Relaxed structures from a DFT study of these cases:
- an O vacancy near the interface of amorphous Al2O3 on amorphous InGaZnO4
- an O vacancy with added S near the interface of amorphous Al2O3 on amorphous InGaZnO4

They can include metastable forms and reference structures, such as a clean host or a free molecule. Learned potentials proposed many of the starting structures, and made any amorphous part.

A periodic cell (Al52Ga20In20O157SZn20, charge +3, net moment 1 μB), relaxed in r2SCAN:
270
Lattice="11 0 0 0 11 0 0 0 25.6374" pbc="T T T"
Ga 8.264 3.726 0.113
O 7.578 9.464 0.211
O 0.275 9.895 0.239
In 2.601 3.964 0.497
Zn 3.516 0.544 0.695
O 5.719 7.189 0.665
Zn 6.857 0.152 0.761
In 9.411 9.085 1.04
Ga 5.696 5.303 1.077
In 3.603 7.532 1.087
O 5.811 3.225 1.16
O 8.995 5.206 1.177
In 0.011 6.146 1.226
O 1.418 7.722 1.151
O 3.848 5.393 1.343
Zn 0.09 2.878 1.619
O 9.131 3.001 1.629
O 3.316 9.843 1.646
O 0.272 0.963 1.703
O 3.014 2.199 1.666
Zn 1.444 9.634 1.844
O 0.937 4.471 2.213
O 5.757 0.288 2.4
O 8.725 10.621 2.429
O 9.61 7.518 2.525
Ga 5.777 2.131 2.565
O 6.39 5.563 2.864
Zn 8.415 5.843 3.03
Ga 10.305 0.281 3.09
O 4.28 7.714 3.099
Ga 2.825 2.037 3.473
O 0.34 9.72 3.483
In 4.215 9.896 3.548
Zn 8.857 2.901 3.57
O 0.99 6.705 3.697
O 7.177 2.093 3.759
O 4.583 2.704 3.885
Zn 4.939 4.728 3.943
Ga 1.294 4.869 4.008
Ga 10.682 7.972 3.983
In 7.325 10.926 4.116
Zn 2.824 7.116 4.221
O 2.872 0.397 4.266
O 9.368 4.576 4.286
In 6.012 7.345 4.28
O 1.599 3.01 4.387
O 10.069 1.474 4.469
O 5.974 9.408 4.523
O 3.165 5.197 4.585
O 7.911 6.9 4.984
Zn 1.52 10.182 5.029
O 2.869 8.821 5.106
O 8.723 10.058 5.45
Ga 5.692 2.464 5.489
O 6.153 4.266 5.5
Zn 0.113 2.941 5.677
O 10.618 8.132 5.787
O 6.598 0.956 5.92
O 0.814 4.918 5.937
In 8.272 4.998 5.978
O 5.019 6.828 6.085
In 2.755 4.093 6.419
In 9.713 0.544 6.457
O 4.12 2.377 6.573
In 8.622 8.244 6.58
O 0.759 10.755 6.727
Zn 0.236 6.538 6.77
In 3.796 8.255 6.893
Zn 2.709 0.938 6.972
O 9.709 2.618 7.033
O 1.482 2.53 7.18
O 4.13 10.391 7.215
Zn 5.631 5.37 7.266
O 9.338 6.318 7.406
O 1.689 7.671 7.628
In 6.313 10.819 7.595
O 7.395 4.382 7.772
O 7.006 8.841 7.788
Ga 0.752 9.278 7.87
O 8.39 0.409 8.129
O 3.996 4.525 8.08
In 8.048 2.53 8.502
Ga 4.359 2.664 8.515
O 6.028 1.824 8.615
O 10.067 9.063 8.645
In 0.188 3.049 8.765
O 3.255 1.145 9.042
Zn 8.43 5.519 9.025
O 4.123 8.316 8.991
O 5.927 6.115 9.13
Ga 3.793 10.23 9.08
O 1.9 9.787 9.305
O 9.379 3.813 9.646
Zn 2.241 7.65 9.633
In 6.236 8.119 9.589
O 10.837 1.2 9.689
O 5.562 10.336 9.848
O 1.633 3.886 9.988
In 9.299 10.881 9.965
Zn 1.568 0.536 10.059
Ga 4.631 5.231 10.101
O 8.284 7.071 10.242
Ga 9.951 7.911 10.155
O 4.486 3.354 10.333
O 0.469 6.952 10.381
Zn 6.051 1.302 10.513
O 8.006 1.475 10.604
O 3.207 6.33 10.723
Ga 2.835 2.975 11.138
O 9.748 9.374 11.335
In 1.123 5.33 11.542
In 9.243 2.785 11.641
O 2.15 1.366 11.671
O 5.574 5.872 11.768
O 3.216 9.087 11.785
Zn 4.82 10.181 11.896
Zn 7.573 6.32 11.998
Ga 4.217 7.352 11.991
O 5.802 8.459 12.042
O 5.177 0.994 12.163
O 10.896 3.738 12.274
O 8.139 4.495 12.435
O 2.7 4.178 12.502
O 10.097 1.112 12.839
Ga 0.943 1.263 13.052
S 5.653 3.933 13.14
Ga 9.777 8.947 13.146
O 8.248 7.802 13.23
Ga 2.197 9.135 13.304
O 0.537 8.244 13.432
O 3.386 7.053 13.57
Ga 6.061 1.459 13.653
Zn 3.721 5.062 13.74
O 0.678 5.609 13.666
Ga 6.658 8.58 13.79
O 7.729 2.208 13.945
O 1.539 10.764 13.924
Al 0.136 3.996 14.058
Al 7.957 4.033 14.135
O 6.427 10.385 14.158
O 1.062 2.53 14.333
Al 0.661 6.975 14.694
O 9.531 9.922 14.659
In 9.366 1.038 14.875
O 9.548 3.786 14.878
O 7.514 5.541 15.029
O 3.112 9.17 14.996
O 5.764 7.639 15.227
O 5.369 1.448 15.404
Al 3.673 7.503 15.392
O 4.154 5.707 15.55
O 10.227 7.233 15.65
Al 2.023 10.431 15.665
O 3.108 3.448 15.819
Al 5.888 5.732 15.835
O 1.993 6.769 15.789
Al 6.268 10.96 15.838
Al 1.45 2.513 16.094
O 0.711 4.263 16.148
Al 8.665 6.497 16.088
Al 2.43 5.058 16.23
Al 9.87 8.978 16.161
O 7.922 0.291 16.338
O 2.33 1.011 16.298
Al 4.625 2.76 16.405
O 8.208 8.244 16.385
O 0.54 9.657 16.367
O 10.604 1.867 16.495
O 5.859 4.059 16.627
Al 9.902 3.577 16.72
O 5.547 9.737 16.832
Al 6.546 8.222 16.966
O 8.963 5.131 17.2
O 8.147 2.794 17.278
O 3.977 7.678 17.335
O 6.683 6.385 17.364
Al 7.326 4.299 17.614
O 2.78 10.157 17.654
Al 7.961 1.165 17.866
O 4.34 1.966 17.933
Al 4.229 9.309 17.915
O 2.561 5.211 17.964
O 1.593 2.577 18.083
Al 1.036 9.584 18.079
Al 2.684 1.056 18.153
Al 2.772 6.887 18.407
O 10.366 3.5 18.539
O 10.196 9.087 18.486
O 1.407 7.958 18.591
O 6.508 0.528 18.667
Al 10.942 1.778 18.68
Al 1.179 4.292 18.708
O 6.764 8.492 18.743
O 0.929 0.196 18.84
O 9.382 0.812 18.821
O 0.139 5.74 18.899
Al 9.483 5.04 19.246
Al 7.234 6.777 19.169
O 7.473 4.747 19.323
O 8.97 6.832 19.341
Al 10.725 7.429 19.275
Al 5.141 1.509 19.479
O 4.591 9.351 19.681
Al 9.511 10.264 19.655
Al 6.416 9.963 19.834
O 3.418 0.854 19.878
O 3.496 6.75 20.008
O 5.992 2.828 20.434
O 1.894 4.245 20.396
O 5.985 6.401 20.38
O 0.492 1.9 20.473
O 8.033 10.151 20.531
Al 0.99 0.182 20.741
Al 6.169 4.639 20.793
Al 4.879 7.763 20.797
O 5.646 0.369 20.936
O 2.09 9.759 20.863
O 9.786 4.679 20.966
O 0.148 7.469 20.995
Al 3.773 10.448 20.988
Al 2.975 5.472 21.107
O 10.482 10.314 21.078
Al 1.31 2.994 21.516
O 6.228 8.794 21.508
O 4.406 4.563 21.666
Al 6.596 1.728 21.771
Al 0.087 5.779 21.828
Al 1.687 8.163 21.784
O 3.639 8.292 22.029
O 1.86 6.294 22.194
Al 7.644 9.586 22.157
O 8.256 2.301 22.269
O 7.203 4.826 22.304
Al 8.89 4.15 22.416
O 2.706 2.426 22.509
O 1.002 0.44 22.561
O 0.474 3.992 22.663
O 3.893 10.94 22.783
Al 4.151 3.341 22.921
Al 10.634 10.193 22.872
O 9.096 9.047 23.004
O 7.12 0.099 23.121
O 5.611 2.339 23.143
O 9.833 5.973 23.079
Al 2.472 0.836 23.33
O 0.784 8.823 23.294
O 5.058 6.48 23.591
Al 6.595 5.764 23.685
Al 4.161 7.94 23.651
Al 8.472 1.356 23.785
Al 9.314 7.447 23.784
Al 5.381 10.852 23.753
O 9.954 0.445 24.172
O 9.309 3.672 24.19
O 7.613 7.142 24.214
Al 0.086 3.948 24.344
O 5.388 9.146 24.256
O 4.065 3.46 24.687
O 2.855 8.065 24.793
O 2.127 0.527 24.988
Al 5.69 2.615 25.043
Al 1.064 8.377 25.027
O 6.679 4.624 25.091
O 7.52 1.945 25.203
Al 6.568 8.203 25.187
O 5.204 0.794 25.268
O 0.531 2.553 25.321
O 1.006 5.133 25.26
O 10.275 7.622 25.279
Al 0.394 0.728 25.464

A periodic cell (Al52Ga20In20O157SZn20, charge +3, net moment 1 μB), relaxed in r2SCAN:
270
Lattice="11 0 0 0 11 0 0 0 25.6374" pbc="T T T"
Ga 8.255 3.735 0.116
O 7.574 9.472 0.211
O 0.268 9.9 0.235
In 2.595 3.966 0.503
Zn 6.833 0.155 0.738
Zn 3.507 0.547 0.681
O 5.71 7.196 0.658
In 9.408 9.083 1.044
Ga 5.689 5.309 1.082
In 3.593 7.535 1.08
O 1.409 7.725 1.141
O 5.808 3.223 1.167
O 8.993 5.205 1.18
In 0.013 6.141 1.214
O 3.842 5.401 1.336
Zn 0.091 2.876 1.619
O 9.132 3.001 1.626
O 3.328 9.835 1.624
O 0.272 0.962 1.704
O 3.018 2.196 1.661
Zn 1.455 9.639 1.831
O 0.951 4.467 2.204
O 5.768 0.282 2.392
O 9.638 7.507 2.514
O 8.755 10.596 2.454
Ga 5.803 2.124 2.573
O 6.396 5.553 2.862
Zn 8.433 5.831 3.038
Ga 10.334 0.265 3.107
O 4.296 7.707 3.09
Ga 2.846 2.021 3.469
O 0.379 9.71 3.486
In 4.243 9.886 3.524
Zn 8.886 2.878 3.575
O 1.031 6.688 3.691
O 7.21 2.066 3.755
O 4.604 2.679 3.9
Zn 4.97 4.704 3.965
Ga 1.329 4.853 4.007
Ga 10.722 7.956 3.963
In 7.352 10.914 4.128
O 2.893 0.373 4.24
Zn 2.857 7.099 4.231
O 9.402 4.554 4.28
In 6.031 7.329 4.271
O 1.617 2.996 4.375
O 10.102 1.456 4.489
O 6 9.39 4.51
O 3.198 5.179 4.603
O 7.935 6.87 4.957
Zn 1.561 10.16 5.038
O 2.913 8.805 5.113
Ga 5.694 2.442 5.52
O 6.182 4.235 5.506
O 8.752 10.058 5.468
Zn 0.148 2.925 5.681
O 10.642 8.112 5.762
O 6.6 0.932 5.93
O 0.851 4.905 5.94
In 8.305 4.971 5.971
O 5.067 6.803 6.098
In 9.762 0.523 6.489
In 2.788 4.087 6.451
O 4.136 2.371 6.617
In 8.653 8.219 6.552
Zn 0.262 6.533 6.748
O 0.827 10.736 6.748
In 3.872 8.264 6.886
Zn 2.73 0.913 7.023
O 9.729 2.611 7.042
O 1.513 2.524 7.192
Zn 5.687 5.365 7.289
O 4.162 10.366 7.25
O 9.368 6.296 7.389
O 1.727 7.654 7.622
In 6.354 10.78 7.606
O 7.424 4.37 7.766
O 7.034 8.784 7.753
Ga 0.84 9.289 7.929
O 8.416 0.399 8.14
O 4.055 4.524 8.119
In 8.05 2.521 8.523
Ga 4.374 2.622 8.576
O 6.046 1.812 8.662
O 10.139 9.081 8.65
In 0.173 3.028 8.752
Zn 8.451 5.517 9.019
O 4.171 8.27 8.998
O 3.296 1.085 9.057
Ga 3.864 10.18 9.143
O 6.028 6.08 9.213
O 1.97 9.73 9.387
Zn 2.305 7.476 9.543
O 10.927 1.138 9.596
In 6.298 8.109 9.603
O 9.378 3.805 9.68
O 5.681 10.273 9.791
O 1.553 3.979 9.956
In 9.356 10.904 9.975
Zn 1.645 0.513 10.092
Ga 4.677 5.166 10.064
O 8.381 7.115 10.195
Ga 10.036 7.96 10.159
O 4.374 3.339 10.373
O 0.53 6.955 10.4
Zn 6.114 1.092 10.513
O 8.039 1.464 10.603
O 3.416 6.375 10.756
Ga 2.713 3.087 11.167
O 9.819 9.41 11.348
In 0.837 5.261 11.559
O 2.132 1.433 11.685
In 9.156 2.815 11.714
O 5.919 5.184 11.713
Zn 7.808 6.391 11.945
Ga 4.141 7.597 11.922
O 3.377 9.348 11.93
O 5.939 8.022 11.966
O 5.211 1.191 12.169
O 10.959 3.498 12.331
O 2.491 4.309 12.497
O 8.482 4.702 12.473
Zn 4.782 10.431 12.628
O 10.034 1.037 12.842
Ga 0.871 1.325 13.015
S 5.63 4.469 13.149
O 8.35 7.866 13.239
Ga 9.803 9.094 13.183
Ga 2.172 9.159 13.348
Ga 5.914 2.166 13.495
O 3.38 7.198 13.524
O 0.526 8.285 13.453
O 0.359 5.64 13.64
Zn 3.546 5.21 13.693
Ga 6.677 8.409 13.74
O 7.715 2.409 13.776
O 1.534 10.816 13.896
O 6.179 10.171 14.001
Al 0.131 3.968 14.114
Al 8.056 4.209 14.084
O 1.032 2.486 14.39
Al 0.554 6.983 14.689
O 9.536 9.999 14.738
In 9.317 1.14 14.854
O 9.537 3.704 14.928
O 3.12 9.244 15.02
O 7.576 5.641 15.05
O 5.3 1.573 15.188
O 5.755 7.628 15.22
Al 3.641 7.554 15.398
Al 6.14 0.01 15.581
O 4.116 5.769 15.558
Al 1.999 10.505 15.636
O 1.958 6.78 15.685
O 3.096 3.49 15.808
Al 5.878 5.788 15.786
O 10.225 7.29 15.766
Al 1.453 2.542 16.123
O 0.707 4.295 16.108
O 7.75 0.429 16.167
Al 2.43 5.101 16.218
Al 8.648 6.573 16.183
Al 9.884 9.037 16.244
O 2.364 1.053 16.303
Al 4.606 2.792 16.365
O 8.188 8.33 16.396
O 0.573 9.706 16.367
O 5.867 4.088 16.524
O 10.6 1.879 16.558
Al 9.869 3.58 16.749
O 5.522 9.824 16.737
Al 6.521 8.298 16.923
O 8.952 5.143 17.218
O 8.117 2.815 17.297
O 6.687 6.425 17.335
O 3.949 7.743 17.32
Al 7.298 4.33 17.587
O 2.796 10.217 17.699
Al 7.887 1.157 17.784
O 4.378 1.992 17.894
Al 4.255 9.375 17.894
O 2.527 5.267 17.951
O 1.6 2.616 18.075
Al 1.071 9.625 18.071
Al 2.697 1.097 18.152
Al 2.769 6.935 18.413
O 10.174 9.116 18.414
O 10.359 3.526 18.543
Al 10.905 1.786 18.625
O 1.391 7.989 18.578
O 6.489 0.526 18.666
O 9.329 0.793 18.728
Al 1.16 4.324 18.712
O 6.693 8.533 18.706
O 0.902 0.226 18.83
O 0.114 5.77 18.888
Al 7.194 6.816 19.141
Al 9.452 5.075 19.223
Al 10.708 7.46 19.244
O 7.43 4.79 19.298
O 8.938 6.879 19.291
Al 5.152 1.543 19.466
Al 9.488 10.281 19.615
O 4.57 9.395 19.68
Al 6.393 9.995 19.834
O 3.423 0.921 19.865
O 3.483 6.776 20.007
O 0.456 1.927 20.444
O 5.989 2.863 20.423
O 1.876 4.27 20.391
O 5.967 6.442 20.375
O 8.022 10.142 20.507
Al 0.956 0.214 20.723
Al 6.156 4.676 20.787
Al 4.857 7.801 20.798
O 2.078 9.803 20.846
O 5.64 0.408 20.934
O 9.751 4.725 20.942
O 0.127 7.51 20.967
O 10.456 10.333 21.047
Al 3.757 10.505 20.968
Al 2.956 5.496 21.106
Al 1.277 3.012 21.501
O 6.202 8.83 21.504
O 4.387 4.585 21.66
Al 6.588 1.768 21.765
Al 0.056 5.814 21.801
Al 1.671 8.195 21.77
O 3.61 8.306 22.027
Al 7.632 9.606 22.144
O 1.824 6.317 22.176
O 8.249 2.326 22.266
O 7.189 4.85 22.298
Al 8.887 4.188 22.415
O 0.974 0.469 22.54
O 2.677 2.455 22.504
O 0.421 4.002 22.642
O 3.874 10.969 22.766
Al 4.132 3.36 22.916
Al 10.614 10.211 22.852
O 9.082 9.062 22.989
O 7.112 0.116 23.111
O 5.598 2.364 23.134
O 9.805 5.998 23.054
Al 2.447 0.857 23.317
O 0.771 8.85 23.279
O 5.044 6.497 23.581
Al 4.146 7.956 23.646
Al 6.579 5.777 23.687
Al 5.367 10.869 23.733
Al 8.461 1.37 23.777
Al 9.294 7.466 23.777
O 9.94 0.453 24.161
O 9.295 3.702 24.192
O 7.597 7.157 24.211
O 5.374 9.163 24.25
Al 0.075 3.946 24.336
O 4.051 3.47 24.683
O 2.839 8.075 24.784
O 2.113 0.532 24.974
Al 5.679 2.632 25.041
Al 1.05 8.389 25.015
O 6.663 4.632 25.091
O 7.51 1.957 25.196
O 1.002 5.13 25.246
Al 6.554 8.219 25.184
O 5.193 0.807 25.252
O 0.514 2.551 25.314
O 10.267 7.63 25.264
Al 0.381 0.729 25.462

A periodic cell (Al52Ga20In20O157SZn20, charge +3, net moment 1 μB), relaxed in r2SCAN:
270
Lattice="11 0 0 0 11 0 0 0 25.6374" pbc="T T T"
Ga 8.253 3.762 0.241
O 7.565 9.488 0.233
O 0.264 9.92 0.251
In 2.583 3.968 0.499
Zn 6.895 0.231 0.691
Zn 3.528 0.549 0.678
O 5.694 7.206 0.658
In 9.402 9.098 1.048
Ga 5.685 5.324 1.073
O 8.976 5.288 1.127
In 3.578 7.534 1.089
O 5.842 3.25 1.168
In 10.974 6.157 1.187
O 1.394 7.733 1.152
O 3.836 5.4 1.35
O 9.114 2.826 1.632
Zn 0.049 2.899 1.643
O 3.325 9.847 1.635
O 0.364 0.979 1.738
O 3.067 2.208 1.658
Zn 1.451 9.648 1.843
O 0.933 4.494 2.202
O 5.803 0.298 2.378
O 9.631 7.542 2.534
O 8.772 10.629 2.456
Ga 5.777 2.137 2.562
O 6.394 5.579 2.861
Zn 8.436 5.838 2.98
Ga 10.351 0.301 3.093
O 4.29 7.721 3.1
Ga 2.84 2.034 3.456
Zn 8.855 2.887 3.546
O 0.377 9.734 3.503
In 4.254 9.905 3.519
O 1.024 6.719 3.736
O 7.154 2.119 3.797
O 4.589 2.712 3.892
Zn 4.959 4.728 3.943
Ga 1.324 4.879 3.998
Ga 10.708 7.987 3.982
In 7.353 10.935 4.107
Zn 2.849 7.133 4.246
O 2.916 0.401 4.26
O 9.369 4.567 4.258
In 6.034 7.346 4.269
O 1.62 3.018 4.365
O 10.091 1.473 4.49
O 6.001 9.411 4.515
O 3.194 5.208 4.608
O 7.933 6.906 4.978
Zn 1.57 10.188 5.027
O 2.926 8.838 5.131
Ga 5.732 2.462 5.473
O 6.167 4.272 5.509
O 8.724 10.061 5.479
Zn 0.139 2.937 5.662
O 10.642 8.148 5.791
O 6.622 0.948 5.926
O 0.841 4.902 5.937
In 8.282 5.001 5.949
O 5.089 6.834 6.117
In 2.793 4.08 6.419
In 9.759 0.529 6.464
O 4.16 2.377 6.596
In 8.64 8.235 6.576
Zn 0.26 6.537 6.728
O 0.825 10.754 6.74
In 3.873 8.277 6.897
Zn 2.748 0.918 7.001
O 9.745 2.606 7.044
O 1.525 2.522 7.171
Zn 5.686 5.376 7.291
O 4.201 10.379 7.284
O 9.366 6.31 7.383
O 1.733 7.653 7.609
In 6.364 10.792 7.583
O 7.426 4.381 7.766
O 7.043 8.819 7.832
Ga 0.824 9.277 7.877
O 8.423 0.404 8.13
O 4.051 4.522 8.114
In 8.068 2.528 8.499
Ga 4.386 2.612 8.537
O 6.058 1.786 8.635
O 10.136 9.082 8.644
In 0.207 3.033 8.738
Zn 8.48 5.518 9.004
O 4.163 8.28 9.009
O 3.281 1.103 9.056
O 6 6.078 9.245
Ga 3.858 10.197 9.168
O 1.956 9.738 9.348
Zn 2.294 7.543 9.55
In 6.266 8.104 9.645
O 10.897 1.181 9.657
O 9.411 3.818 9.651
O 1.624 3.935 9.951
Ga 4.616 5.153 10.02
O 5.607 10.273 9.973
In 9.343 10.899 9.957
Zn 1.61 0.498 10.076
Ga 10.043 7.954 10.147
O 8.39 7.095 10.206
O 4.435 3.31 10.352
O 0.541 6.957 10.39
Zn 6.109 1.188 10.505
O 8.047 1.486 10.59
O 3.348 6.342 10.743
Ga 2.774 2.998 11.141
O 9.81 9.407 11.337
In 1 5.282 11.537
O 2.125 1.383 11.682
In 9.236 2.817 11.654
O 5.792 5.26 11.803
O 3.344 9.267 11.908
Zn 7.906 6.357 11.958
Ga 4.095 7.512 11.964
O 5.866 8.119 11.981
O 5.198 1.127 12.154
O 10.996 3.578 12.297
Zn 5.034 10.232 12.272
O 2.611 4.233 12.48
O 8.399 4.616 12.45
O 10.048 1.101 12.854
Ga 0.894 1.326 13.043
S 5.619 4.408 13.157
O 8.348 7.833 13.219
Ga 9.814 9.06 13.164
Ga 2.18 9.236 13.335
O 0.551 8.297 13.436
Ga 5.896 2.055 13.503
O 0.498 5.645 13.628
O 3.398 7.073 13.562
Zn 3.537 5.091 13.807
Ga 6.686 8.387 13.767
O 7.671 2.379 13.853
O 6.227 10.156 13.97
O 1.509 10.833 13.951
Al 0.144 3.992 14.087
Al 8.044 4.157 14.094
O 1.073 2.534 14.367
Al 0.601 6.999 14.678
O 9.526 9.983 14.698
In 9.296 1.122 14.857
O 9.559 3.731 14.898
O 7.565 5.615 15.028
O 3.095 9.205 15.01
O 5.28 1.532 15.207
O 5.755 7.599 15.222
Al 3.636 7.526 15.404
O 4.117 5.746 15.608
Al 6.138 10.968 15.562
O 1.957 6.774 15.734
O 10.217 7.275 15.7
Al 2.015 10.478 15.689
O 3.097 3.495 15.802
Al 5.881 5.761 15.799
Al 1.442 2.538 16.116
O 0.701 4.292 16.13
O 7.749 0.384 16.169
Al 8.651 6.549 16.156
Al 9.873 9.019 16.196
O 2.36 1.057 16.306
Al 2.409 5.093 16.261
Al 4.601 2.77 16.373
O 8.188 8.305 16.378
O 0.547 9.688 16.375
O 10.602 1.876 16.52
O 5.873 4.059 16.526
Al 9.883 3.579 16.734
O 5.515 9.793 16.725
Al 6.522 8.276 16.928
O 8.951 5.13 17.201
O 8.129 2.792 17.265
O 6.69 6.406 17.333
O 3.946 7.725 17.327
Al 7.307 4.298 17.587
O 2.774 10.193 17.654
Al 7.882 1.137 17.776
O 4.365 1.992 17.91
Al 4.242 9.362 17.886
O 2.526 5.253 17.987
O 1.586 2.614 18.075
Al 1.038 9.607 18.084
Al 2.683 1.096 18.157
Al 2.765 6.928 18.428
O 10.346 3.516 18.541
O 10.175 9.105 18.456
Al 10.9 1.781 18.637
O 1.387 7.981 18.6
O 6.481 0.516 18.653
O 9.332 0.784 18.718
Al 1.147 4.315 18.731
O 6.7 8.518 18.702
O 0.907 0.221 18.825
O 0.103 5.765 18.883
Al 7.188 6.799 19.143
Al 9.445 5.068 19.221
O 7.44 4.759 19.295
O 8.93 6.865 19.294
Al 10.697 7.451 19.268
Al 5.151 1.532 19.48
Al 9.478 10.282 19.632
O 4.556 9.372 19.665
Al 6.383 9.978 19.829
O 3.396 0.909 19.862
O 3.469 6.769 20.024
O 0.453 1.923 20.442
O 1.853 4.268 20.413
O 5.954 6.41 20.36
O 6.004 2.824 20.457
O 8.007 10.16 20.512
Al 0.963 0.21 20.723
Al 6.152 4.642 20.796
Al 4.854 7.781 20.802
O 5.598 0.376 20.906
O 9.756 4.746 20.944
O 2.075 9.794 20.852
O 0.109 7.496 20.996
Al 3.764 10.499 20.967
Al 2.946 5.489 21.121
O 10.453 10.347 21.059
Al 1.27 2.996 21.515
O 6.209 8.803 21.484
O 4.382 4.577 21.654
Al 6.609 1.688 21.823
Al 0.051 5.806 21.826
Al 1.665 8.198 21.785
O 3.608 8.299 22.035
O 1.814 6.309 22.197
Al 7.607 9.634 22.156
O 8.271 2.358 22.252
O 7.191 4.867 22.302
Al 8.881 4.207 22.399
O 0.978 0.49 22.535
O 2.677 2.466 22.52
O 0.39 3.977 22.653
O 3.87 10.968 22.768
Al 4.138 3.367 22.924
Al 10.602 10.245 22.867
O 7.026 0.133 23.04
O 9.07 9.087 23.003
O 5.609 2.395 23.142
O 9.784 5.952 23.105
Al 2.453 0.86 23.317
O 0.766 8.875 23.285
O 5.029 6.484 23.584
Al 6.575 5.787 23.694
Al 4.141 7.95 23.656
Al 5.359 10.865 23.743
Al 9.281 7.472 23.776
Al 8.67 1.69 23.863
O 9.985 0.529 24.191
O 9.294 3.553 24.218
O 7.583 7.179 24.207
O 5.362 9.16 24.261
Al 0.082 3.945 24.351
O 4.056 3.49 24.692
O 2.829 8.076 24.792
O 2.13 0.531 24.975
Al 5.694 2.65 25.031
Al 1.043 8.409 25.021
O 6.682 4.643 25.093
O 7.506 1.972 25.212
O 0.991 5.152 25.235
Al 6.551 8.237 25.199
O 5.193 0.824 25.251
O 10.266 7.659 25.251
O 0.571 2.579 25.35
Al 0.42 0.748 25.495
